Relaxed structures from a DFT study of Si substituting for Cu at the (112)[1-10] symmetric tilt grain boundary in θ-CuAl2

They can include metastable forms and reference structures, such as a clean host or a free molecule. Learned potentials proposed many of the starting structures, and made any amorphous part.

A slab (Al92Cu45Si), relaxed in r2SCAN with the first 26 atoms held:
138
Lattice="8.4873 4.8752 0 0 9.7504 0 0 0 36.73" pbc="T T F"
Al 4.653 9.861 16.33
Cu 5.326 12.283 16.344
Cu 1.134 2.365 16.442
Cu 1.128 7.278 16.404
Cu 5.34 7.372 16.353
Al 7.498 8.501 16.944
Al 7.402 13.268 17.236
Al 3.289 3.054 17.622
Al 3.202 7.982 17.62
Al 0.022 5.878 18.091
Al 8.321 5.877 18.073
Cu 2.542 5.522 18.235
Cu 2.274 10.495 18.33
Al 5.314 6.227 18.544
Cu 5.461 8.673 18.502
Al 5.428 11.358 18.605
Al 1.071 3.484 19.176
Al 1.094 8.432 19.334
Cu 7.394 7.242 19.864
Cu 7.496 12.094 19.878
Cu 3.29 2.313 19.969
Cu 3.291 7.186 19.957
Al 6.75 4.679 20.083
Al 3.899 9.619 20.14
Al 6.899 9.654 20.135
Al 3.986 4.658 20.159
Al 3.204 8.315 6.54
Al 3.2 3.482 6.974
Cu 3.198 6.043 7.176
Al 7.555 6.23 7.54
Al 7.323 11.101 7.54
Al 1.128 4.963 7.659
Al 5.259 4.969 7.689
Cu 1.133 7.436 7.791
Cu 5.269 7.444 7.805
Cu 1.137 2.539 7.918
Cu 5.263 12.294 7.931
Al 1.75 9.946 7.953
Al 4.639 9.949 7.976
Al 7.391 8.647 8.604
Al 7.49 13.52 8.595
Al 3.203 7.394 9.347
Al 3.203 2.401 9.468
Cu 1.093 3.789 10.004
Cu 5.311 3.797 10.024
Al 0.333 6.221 10.022
Al 6.065 6.238 10.044
Cu 1.068 8.616 10.008
Cu 5.325 8.626 10.04
Al 0.316 1.348 10.061
Al 6.084 11.11 10.081
Al 3.2 5.058 10.681
Al 3.195 9.833 10.708
Al 7.441 8.579 11.436
Al 7.438 13.454 11.434
Al 1.838 2.513 12.096
Cu 1.075 4.947 12.102
Cu 5.317 4.963 12.13
Al 1.841 7.389 12.086
Al 4.541 7.405 12.113
Cu 1.065 9.821 12.104
Cu 5.322 9.842 12.147
Al 4.557 12.285 12.12
Al 7.44 6.228 12.746
Al 7.441 11.1 12.752
Al 3.196 4.882 13.524
Al 3.191 9.728 13.517
Cu 1.065 1.268 14.18
Al 0.258 3.645 14.15
Al 6.096 3.705 14.209
Cu 1.06 6.145 14.175
Cu 5.324 6.172 14.213
Al 0.271 8.527 14.162
Al 6.089 8.586 14.226
Cu 5.315 11.036 14.232
Al 3.188 2.528 14.85
Al 3.192 7.406 14.863
Al 7.442 5.948 15.543
Al 7.453 10.951 15.558
Al 1.782 4.774 16.07
Al 1.816 9.681 16.084
Al 4.6 4.947 16.241
Al 1.151 1.107 20.708
Al 1.188 5.893 20.695
Al 5.378 7.293 21.4
Al 5.399 12.123 21.379
Cu 7.513 6.035 22.04
Al 2.484 3.535 22.145
Cu 3.281 6.008 22.135
Al 2.499 8.415 22.145
Al 8.313 8.423 22.079
Cu 7.547 10.933 22.097
Al 8.32 13.326 22.066
Cu 3.277 10.894 22.161
Al 5.399 4.731 22.73
Al 5.396 9.616 22.771
Al 1.152 1.209 23.532
Al 1.169 6.111 23.538
Cu 7.542 4.827 24.125
Al 6.737 7.253 24.139
Cu 7.524 9.701 24.14
Cu 3.253 4.801 24.236
Al 4.002 7.259 24.242
Cu 3.282 9.695 24.243
Al 6.737 12.145 24.169
Al 4.022 2.378 24.272
Al 1.156 3.552 24.827
Al 1.185 8.462 24.904
Al 5.387 4.872 25.462
Al 5.406 9.788 25.607
Al 8.383 6.101 26.226
Cu 7.474 8.466 26.191
Al 8.334 10.988 26.18
Cu 7.57 13.362 26.22
Al 2.522 6.051 26.34
Cu 3.311 3.609 26.415
Cu 3.277 8.516 26.37
Al 2.599 10.96 26.421
Al 5.335 7.255 26.906
Al 5.428 12.094 27.009
Al 1.107 3.572 27.535
Al 6.442 4.992 27.831
Al 1.103 8.627 27.832
Al 6.969 9.795 28.152
Cu 7.436 7.276 28.425
Cu 3.221 7.227 28.483
Cu 7.434 12.323 28.546
Al 3.642 9.62 28.642
Cu 3.45 2.355 28.718
Al 3.477 4.824 28.721
Al 1.018 6.076 28.808
Al 1.186 1.289 29.122
Cu 5.457 3.795 29.702
Al 5.329 6.536 29.761
Al 5.513 11.12 29.913
Al 7.678 4.765 30.145
Al 0.537 3.736 30.154
Si 6.475 8.731 30.396

A slab (Al92Cu45Si), relaxed in r2SCAN with the first 26 atoms held:
138
Lattice="8.4873 4.8752 0 0 9.7504 0 0 0 36.73" pbc="T T F"
Al 4.653 9.861 16.33
Cu 5.326 12.283 16.344
Cu 1.134 2.365 16.442
Cu 1.128 7.278 16.404
Cu 5.34 7.372 16.353
Al 7.498 8.501 16.944
Al 7.402 13.268 17.236
Al 3.289 3.054 17.622
Al 3.202 7.982 17.62
Al 0.022 5.878 18.091
Al 8.321 5.877 18.073
Cu 2.542 5.522 18.235
Cu 2.274 10.495 18.33
Al 5.314 6.227 18.544
Cu 5.461 8.673 18.502
Al 5.428 11.358 18.605
Al 1.071 3.484 19.176
Al 1.094 8.432 19.334
Cu 7.394 7.242 19.864
Cu 7.496 12.094 19.878
Cu 3.29 2.313 19.969
Cu 3.291 7.186 19.957
Al 6.75 4.679 20.083
Al 3.899 9.619 20.14
Al 6.899 9.654 20.135
Al 3.986 4.658 20.159
Al 3.204 8.313 6.54
Al 3.199 3.48 6.976
Cu 3.198 6.041 7.177
Al 7.555 6.229 7.543
Al 7.321 11.1 7.535
Al 1.126 4.961 7.656
Al 5.258 4.967 7.69
Cu 1.132 7.434 7.79
Cu 5.269 7.441 7.805
Cu 1.137 2.537 7.918
Cu 5.263 12.293 7.931
Al 1.749 9.944 7.953
Al 4.64 9.947 7.975
Al 7.389 8.647 8.603
Al 7.49 13.516 8.594
Al 3.203 7.392 9.347
Al 3.204 2.399 9.469
Cu 1.093 3.788 10.002
Cu 5.312 3.794 10.025
Al 0.334 6.22 10.02
Al 6.063 6.237 10.046
Cu 1.068 8.614 10.008
Cu 5.325 8.625 10.04
Al 0.316 1.347 10.062
Al 6.084 11.107 10.08
Al 3.201 5.056 10.681
Al 3.195 9.83 10.709
Al 7.441 8.578 11.435
Al 7.439 13.452 11.435
Al 1.839 2.513 12.095
Cu 1.074 4.946 12.101
Cu 5.317 4.961 12.13
Al 1.842 7.388 12.087
Al 4.541 7.403 12.114
Cu 1.066 9.821 12.104
Cu 5.322 9.84 12.146
Al 4.558 12.283 12.12
Al 7.44 6.226 12.748
Al 7.44 11.1 12.752
Al 3.195 4.884 13.523
Al 3.191 9.726 13.518
Al 0.256 3.645 14.149
Cu 1.068 1.267 14.181
Al 6.099 3.705 14.211
Cu 1.058 6.144 14.174
Cu 5.324 6.17 14.214
Al 0.272 8.526 14.162
Al 6.086 8.586 14.226
Cu 5.315 11.037 14.23
Al 3.188 2.527 14.853
Al 3.191 7.405 14.861
Al 7.443 5.953 15.542
Al 7.452 10.95 15.56
Al 1.779 4.774 16.071
Al 1.818 9.68 16.084
Al 4.599 4.947 16.243
Al 1.145 1.103 20.709
Al 1.187 5.892 20.692
Al 5.378 7.288 21.395
Al 5.403 12.133 21.386
Al 2.468 3.546 22.13
Cu 3.279 6.019 22.133
Cu 7.51 6.038 22.058
Al 2.489 8.418 22.129
Al 8.302 8.43 22.086
Cu 3.277 10.905 22.149
Cu 7.554 10.931 22.091
Al 8.312 13.329 22.076
Al 5.404 9.61 22.729
Al 5.397 4.742 22.768
Al 1.148 1.23 23.53
Al 1.161 6.12 23.548
Al 4.038 2.403 24.217
Cu 3.271 4.827 24.207
Cu 7.526 4.827 24.153
Al 4.017 7.271 24.237
Al 6.736 7.267 24.166
Cu 3.255 9.687 24.206
Cu 7.538 9.714 24.15
Al 6.762 12.146 24.17
Al 1.164 3.587 24.894
Al 1.154 8.458 24.916
Al 5.374 9.776 25.473
Al 5.403 4.919 25.587
Al 8.327 6.137 26.188
Cu 7.515 8.477 26.224
Cu 3.276 3.665 26.32
Al 2.541 6.111 26.325
Al 2.498 10.978 26.265
Al 8.346 10.977 26.256
Cu 7.501 13.365 26.263
Cu 3.254 8.527 26.355
Al 5.32 12.149 26.908
Al 5.355 7.271 26.971
Al 1.073 3.719 27.747
Al 1.065 8.527 27.781
Al 6.449 9.872 27.863
Al 6.79 5.019 28.1
Cu 3.182 2.394 28.418
Al 3.677 4.798 28.534
Cu 7.339 12.193 28.494
Cu 3.271 7.278 28.555
Cu 7.328 7.491 28.621
Al 3.442 9.741 28.585
Al 1.007 1.263 28.854
Al 1.083 6.111 28.951
Cu 5.38 8.866 29.777
Al 5.213 11.382 29.774
Al 5.201 6.508 29.875
Si 5.798 4.032 30.164
Al 7.549 9.92 30.278
Al 7.647 5.773 30.691

A slab (Al92Cu45Si), relaxed in r2SCAN with the first 26 atoms held:
138
Lattice="8.4873 4.8752 0 0 9.7504 0 0 0 36.73" pbc="T T F"
Al 4.653 9.861 16.33
Cu 5.326 12.283 16.344
Cu 1.134 2.365 16.442
Cu 1.128 7.278 16.404
Cu 5.34 7.372 16.353
Al 7.498 8.501 16.944
Al 7.402 13.268 17.236
Al 3.289 3.054 17.622
Al 3.202 7.982 17.62
Al 0.022 5.878 18.091
Al 8.321 5.877 18.073
Cu 2.542 5.522 18.235
Cu 2.274 10.495 18.33
Al 5.314 6.227 18.544
Cu 5.461 8.673 18.502
Al 5.428 11.358 18.605
Al 1.071 3.484 19.176
Al 1.094 8.432 19.334
Cu 7.394 7.242 19.864
Cu 7.496 12.094 19.878
Cu 3.29 2.313 19.969
Cu 3.291 7.186 19.957
Al 6.75 4.679 20.083
Al 3.899 9.619 20.14
Al 6.899 9.654 20.135
Al 3.986 4.658 20.159
Al 3.299 8.367 6.359
Al 3.165 3.5 6.939
Cu 3.121 6.121 7.211
Al 7.531 6.205 7.535
Al 7.281 11.097 7.52
Al 1.076 4.926 7.651
Al 5.184 4.997 7.728
Si 1.174 7.488 7.721
Cu 5.271 7.454 7.799
Cu 1.118 2.529 7.898
Al 1.872 10.013 7.944
Cu 5.246 12.309 7.911
Al 4.635 9.939 8.021
Al 7.391 8.617 8.613
Al 7.427 13.542 8.63
Al 3.292 7.41 9.393
Al 3.202 2.422 9.469
Cu 1.091 8.576 9.944
Al 0.324 1.319 10.03
Cu 1.095 3.784 9.99
Cu 5.282 3.796 10.036
Al 0.302 6.198 10.053
Al 6.08 6.236 10.056
Cu 5.364 8.647 10.055
Al 6.074 11.14 10.1
Al 3.197 5.065 10.679
Al 3.2 9.835 10.706
Al 7.452 8.577 11.445
Al 7.447 13.442 11.422
Al 1.825 2.506 12.089
Cu 1.084 4.945 12.095
Cu 5.32 4.964 12.133
Al 1.851 7.389 12.087
Al 4.556 7.41 12.136
Cu 1.068 9.804 12.078
Al 4.542 12.292 12.137
Cu 5.319 9.845 12.158
Al 7.448 6.22 12.736
Al 7.441 11.099 12.752
Al 3.198 4.885 13.527
Al 3.186 9.724 13.516
Cu 1.068 1.26 14.17
Al 0.264 3.643 14.153
Al 6.1 3.708 14.218
Cu 1.058 6.144 14.172
Cu 5.33 6.173 14.216
Al 0.274 8.525 14.156
Al 6.094 8.59 14.235
Cu 5.315 11.04 14.231
Al 3.185 2.528 14.845
Al 3.193 7.404 14.862
Al 7.448 5.952 15.536
Al 7.454 10.956 15.558
Al 1.787 4.776 16.068
Al 1.816 9.68 16.084
Al 4.604 4.947 16.245
Al 1.144 1.105 20.707
Al 1.187 5.894 20.693
Al 5.376 7.291 21.396
Al 5.402 12.125 21.387
Cu 7.509 6.04 22.041
Al 2.464 3.542 22.135
Cu 3.276 6.016 22.137
Al 2.489 8.416 22.137
Al 8.301 8.426 22.088
Cu 7.551 10.931 22.09
Al 8.312 13.329 22.07
Cu 3.27 10.902 22.158
Al 5.394 4.736 22.741
Al 5.396 9.607 22.74
Al 1.135 1.231 23.541
Al 1.154 6.109 23.55
Cu 7.523 4.837 24.132
Al 6.74 7.264 24.149
Cu 7.526 9.708 24.149
Al 6.74 12.143 24.15
Cu 3.243 4.812 24.217
Cu 3.243 9.691 24.222
Al 4.002 2.395 24.257
Al 4.002 7.269 24.253
Al 1.144 3.571 24.907
Al 1.146 8.451 24.906
Al 5.359 4.921 25.487
Al 5.359 9.796 25.486
Al 8.348 6.107 26.234
Cu 7.501 8.463 26.219
Al 8.344 10.983 26.244
Cu 7.502 13.342 26.21
Cu 3.227 3.639 26.36
Al 2.526 6.095 26.35
Cu 3.232 8.515 26.36
Al 2.531 10.969 26.356
Al 5.307 7.294 26.992
Al 5.308 12.175 26.991
Al 1.04 3.645 27.782
Al 6.478 5.005 27.849
Al 1.04 8.519 27.778
Al 6.465 9.879 27.85
Cu 7.355 7.358 28.54
Cu 7.356 12.23 28.536
Cu 3.258 2.389 28.595
Al 3.435 4.829 28.607
Cu 3.256 7.265 28.593
Al 3.43 9.703 28.618
Al 1.004 1.219 28.952
Al 1.006 6.096 28.955
Cu 5.363 3.726 29.606
Cu 5.361 8.602 29.613
Al 5.339 6.231 29.932
Al 5.337 11.107 29.939
Al 7.639 4.585 30.191
Al 7.635 9.474 30.192

A slab (Al92Cu45Si), relaxed in r2SCAN with the first 26 atoms held:
138
Lattice="8.4873 4.8752 0 0 9.7504 0 0 0 36.73" pbc="T T F"
Al 4.653 9.861 16.33
Cu 5.326 12.283 16.344
Cu 1.134 2.365 16.442
Cu 1.128 7.278 16.404
Cu 5.34 7.372 16.353
Al 7.498 8.501 16.944
Al 7.402 13.268 17.236
Al 3.289 3.054 17.622
Al 3.202 7.982 17.62
Al 0.022 5.878 18.091
Al 8.321 5.877 18.073
Cu 2.542 5.522 18.235
Cu 2.274 10.495 18.33
Al 5.314 6.227 18.544
Cu 5.461 8.673 18.502
Al 5.428 11.358 18.605
Al 1.071 3.484 19.176
Al 1.094 8.432 19.334
Cu 7.394 7.242 19.864
Cu 7.496 12.094 19.878
Cu 3.29 2.313 19.969
Cu 3.291 7.186 19.957
Al 6.75 4.679 20.083
Al 3.899 9.619 20.14
Al 6.899 9.654 20.135
Al 3.986 4.658 20.159
Al 3.202 8.316 6.542
Al 3.198 3.481 6.974
Cu 3.196 6.043 7.176
Al 7.552 6.231 7.543
Al 7.321 11.103 7.54
Al 1.126 4.963 7.659
Al 5.255 4.97 7.692
Cu 1.131 7.436 7.793
Cu 5.267 7.444 7.806
Cu 1.135 2.54 7.919
Cu 5.261 12.295 7.931
Al 1.746 9.946 7.954
Al 4.637 9.951 7.978
Al 7.389 8.649 8.604
Al 7.489 13.52 8.596
Al 3.202 7.393 9.35
Al 3.202 2.402 9.469
Cu 1.091 3.791 10.004
Cu 5.31 3.796 10.025
Al 0.332 6.222 10.022
Al 6.063 6.239 10.046
Cu 1.067 8.617 10.009
Cu 5.323 8.627 10.04
Al 0.314 1.348 10.062
Al 6.083 11.111 10.081
Al 3.199 5.056 10.684
Al 3.193 9.834 10.71
Al 7.439 8.579 11.436
Al 7.437 13.454 11.434
Al 1.837 2.515 12.096
Cu 1.073 4.948 12.102
Cu 5.316 4.963 12.132
Al 1.84 7.39 12.088
Al 4.541 7.405 12.113
Cu 1.063 9.822 12.105
Cu 5.32 9.842 12.146
Al 4.557 12.285 12.12
Al 7.438 6.229 12.746
Al 7.439 11.102 12.752
Al 3.194 4.883 13.524
Al 3.19 9.729 13.518
Cu 1.065 1.269 14.181
Al 0.256 3.646 14.15
Al 6.096 3.706 14.21
Cu 1.057 6.146 14.175
Cu 5.322 6.173 14.214
Al 0.27 8.529 14.165
Al 6.085 8.587 14.226
Cu 5.315 11.037 14.23
Al 3.188 2.528 14.851
Al 3.191 7.407 14.862
Al 7.441 5.953 15.543
Al 7.451 10.951 15.56
Al 1.779 4.774 16.071
Al 1.819 9.682 16.083
Al 4.597 4.947 16.242
Al 1.148 1.105 20.709
Al 1.185 5.891 20.696
Al 5.376 7.281 21.4
Al 5.404 12.123 21.386
Cu 7.515 6.037 22.041
Al 2.468 3.538 22.144
Cu 3.273 6.002 22.135
Al 2.492 8.407 22.134
Al 8.304 8.426 22.085
Cu 7.549 10.932 22.093
Al 8.314 13.327 22.07
Cu 3.272 10.9 22.16
Al 5.391 4.733 22.743
Al 5.397 9.607 22.739
Al 1.137 1.222 23.542
Al 1.158 6.093 23.55
Cu 7.521 4.832 24.13
Al 6.729 7.256 24.135
Cu 7.522 9.702 24.15
Cu 3.244 4.791 24.238
Al 3.996 7.244 24.242
Cu 3.255 9.669 24.215
Al 6.745 12.143 24.151
Al 4.008 2.38 24.267
Al 1.142 3.555 24.912
Al 1.156 8.448 24.895
Al 5.365 4.918 25.492
Al 5.358 9.748 25.502
Al 8.32 6.106 26.248
Cu 7.467 8.447 26.207
Al 8.338 10.977 26.239
Cu 7.548 13.361 26.219
Al 2.503 6.07 26.339
Al 2.499 10.924 26.305
Cu 3.235 3.575 26.423
Cu 3.239 8.493 26.367
Al 5.404 12.135 26.874
Al 5.308 7.266 27.007
Al 0.987 3.674 27.747
Al 1.075 8.533 27.804
Al 6.454 4.96 27.877
Al 6.513 9.866 27.891
Cu 7.363 7.303 28.529
Cu 7.359 12.241 28.528
Al 3.493 4.906 28.559
Cu 3.253 7.28 28.631
Al 3.562 9.69 28.562
Si 3.301 2.413 28.724
Al 0.989 1.207 28.992
Al 1.008 6.083 28.972
Cu 5.312 3.637 29.628
Cu 5.416 8.573 29.648
Al 5.373 6.197 29.999
Al 5.565 11.023 30.101
Al 7.623 4.542 30.238
Al 7.799 9.263 30.201

A slab (Al92Cu45Si), relaxed in r2SCAN with the first 26 atoms held:
138
Lattice="8.4873 4.8752 0 0 9.7504 0 0 0 36.73" pbc="T T F"
Al 4.653 9.861 16.33
Cu 5.326 12.283 16.344
Cu 1.134 2.365 16.442
Cu 1.128 7.278 16.404
Cu 5.34 7.372 16.353
Al 7.498 8.501 16.944
Al 7.402 13.268 17.236
Al 3.289 3.054 17.622
Al 3.202 7.982 17.62
Al 0.022 5.878 18.091
Al 8.321 5.877 18.073
Cu 2.542 5.522 18.235
Cu 2.274 10.495 18.33
Al 5.314 6.227 18.544
Cu 5.461 8.673 18.502
Al 5.428 11.358 18.605
Al 1.071 3.484 19.176
Al 1.094 8.432 19.334
Cu 7.394 7.242 19.864
Cu 7.496 12.094 19.878
Cu 3.29 2.313 19.969
Cu 3.291 7.186 19.957
Al 6.75 4.679 20.083
Al 3.899 9.619 20.14
Al 6.899 9.654 20.135
Al 3.986 4.658 20.159
Al 3.205 8.31 6.543
Al 3.201 3.48 6.978
Cu 3.199 6.04 7.186
Al 7.557 6.229 7.541
Al 7.323 11.1 7.538
Al 1.125 4.959 7.654
Al 5.263 4.966 7.686
Cu 1.134 7.433 7.793
Cu 5.271 7.44 7.806
Cu 1.139 2.536 7.92
Cu 5.264 12.292 7.931
Al 1.75 9.943 7.954
Al 4.641 9.947 7.975
Al 7.391 8.645 8.604
Al 7.492 13.517 8.595
Al 3.205 7.393 9.352
Al 3.205 2.398 9.471
Cu 1.094 3.788 10.004
Cu 5.312 3.795 10.023
Al 0.334 6.22 10.021
Al 6.064 6.236 10.044
Cu 1.068 8.614 10.01
Cu 5.326 8.625 10.04
Al 0.317 1.346 10.062
Al 6.084 11.107 10.081
Al 3.202 5.054 10.684
Al 3.195 9.83 10.711
Al 7.441 8.578 11.436
Al 7.438 13.452 11.435
Al 1.839 2.513 12.097
Cu 1.075 4.946 12.102
Cu 5.318 4.96 12.13
Al 1.842 7.388 12.088
Al 4.542 7.403 12.112
Cu 1.065 9.821 12.105
Cu 5.323 9.84 12.147
Al 4.558 12.283 12.119
Al 7.439 6.228 12.747
Al 7.44 11.099 12.752
Al 3.196 4.883 13.524
Al 3.191 9.728 13.518
Al 0.256 3.645 14.15
Cu 1.065 1.268 14.181
Al 6.097 3.705 14.21
Cu 1.058 6.145 14.175
Cu 5.324 6.172 14.213
Al 0.271 8.527 14.164
Al 6.085 8.586 14.226
Cu 5.314 11.037 14.231
Al 3.187 2.528 14.851
Al 3.192 7.407 14.861
Al 7.441 5.951 15.544
Al 7.451 10.95 15.559
Al 1.778 4.774 16.072
Al 1.818 9.681 16.084
Al 4.595 4.947 16.239
Al 1.145 1.107 20.71
Al 1.182 5.893 20.696
Al 5.376 7.291 21.396
Al 5.404 12.115 21.389
Cu 7.509 6.042 22.042
Al 2.467 3.541 22.129
Cu 3.273 6.017 22.128
Al 2.49 8.42 22.135
Al 8.299 8.425 22.103
Cu 7.55 10.916 22.104
Al 8.312 13.319 22.069
Cu 3.275 10.899 22.16
Al 5.396 4.734 22.722
Al 5.408 9.602 22.764
Al 1.141 1.228 23.536
Al 1.153 6.097 23.552
Cu 7.524 4.82 24.118
Al 4.024 2.396 24.24
Cu 3.251 4.811 24.206
Al 4.001 7.269 24.222
Al 6.748 7.257 24.184
Cu 3.262 9.694 24.228
Cu 7.533 9.685 24.192
Al 6.754 12.126 24.165
Al 1.147 3.553 24.92
Al 1.15 8.451 24.894
Al 5.382 4.907 25.461
Al 5.374 9.793 25.538
Al 8.377 6.05 26.195
Cu 7.515 13.341 26.226
Cu 3.271 3.647 26.347
Al 2.53 6.089 26.337
Cu 7.501 8.416 26.325
Al 2.55 10.989 26.349
Al 8.362 10.972 26.255
Cu 3.22 8.512 26.356
Al 5.283 7.267 26.932
Al 5.327 12.185 26.993
Al 1.124 3.645 27.755
Al 6.447 5 27.848
Al 1.051 8.545 27.795
Al 6.517 9.957 27.916
Al 3.557 9.696 28.54
Cu 3.272 2.387 28.621
Al 3.46 4.83 28.588
Cu 3.283 7.265 28.597
Cu 7.372 12.263 28.582
Si 7.351 7.383 28.682
Al 1.017 6.076 28.934
Al 1.1 1.218 29.029
Cu 5.39 3.763 29.635
Cu 5.472 8.602 29.664
Al 5.255 6.223 30.019
Al 5.267 11.153 29.992
Al 7.668 4.649 30.208
Al 7.578 9.854 30.42
